Relaxed structures from a DFT study of a free-standing (100) film of 6 cation layers cut from monoclinic (P21/c) Hf0.5Zr0.5O2; Hf and Zr in alternate planes, with 2 × (O added as a peroxide) on each face per 27 Å² cell

They can include metastable forms, forms that only their symmetry keeps from distorting, and reference structures, such as a clean host or a free molecule. Many lattices were held, and may come from another functional. Learned potentials proposed many of the starting structures, and made any amorphous part.

A film (6 Hf, 28 O and 6 Zr atoms), relaxed in r2SCAN+rVV10:
40
Lattice="5.2088 0 0 0 5.2685 0 0 0 29.5" pbc="T T F"
O 4.612 3.777 7.005
O 3.542 4.679 7.093
O 0.816 1.12 7.463
O 1.894 2.158 7.471
Zr 2.543 0.353 8.461
Hf 0.201 2.849 8.585
O 3.948 1.581 9.405
O 4.048 4.172 9.562
O 1.389 4.258 9.649
O 1.381 1.633 10.079
Zr 5.066 0.312 10.824
Hf 2.838 2.971 10.834
O 4.362 2.08 11.858
O 3.41 4.757 11.862
O 0.805 0.254 12.622
O 1.741 2.93 12.564
Hf 0.217 2.061 13.618
Zr 2.411 4.7 13.626
O 3.875 0.741 14.494
O 3.961 3.339 14.485
O 1.356 0.855 15.015
O 1.272 3.454 15.006
Hf 2.822 2.133 15.882
Zr 5.015 4.763 15.875
O 4.348 1.266 16.934
O 3.408 3.942 16.878
O 1.758 2.112 17.642
O 0.803 4.703 17.64
Hf 0.233 1.223 18.666
Zr 2.462 3.882 18.676
O 3.985 2.561 19.42
O 1.444 0.021 19.938
O 3.993 5.205 19.85
O 1.343 2.612 20.095
Hf 2.804 1.345 20.915
Zr 5.147 3.841 21.038
O 4.496 2.038 22.03
O 3.418 3.076 22.034
O 0.933 4.786 22.407
O 2.004 0.419 22.495
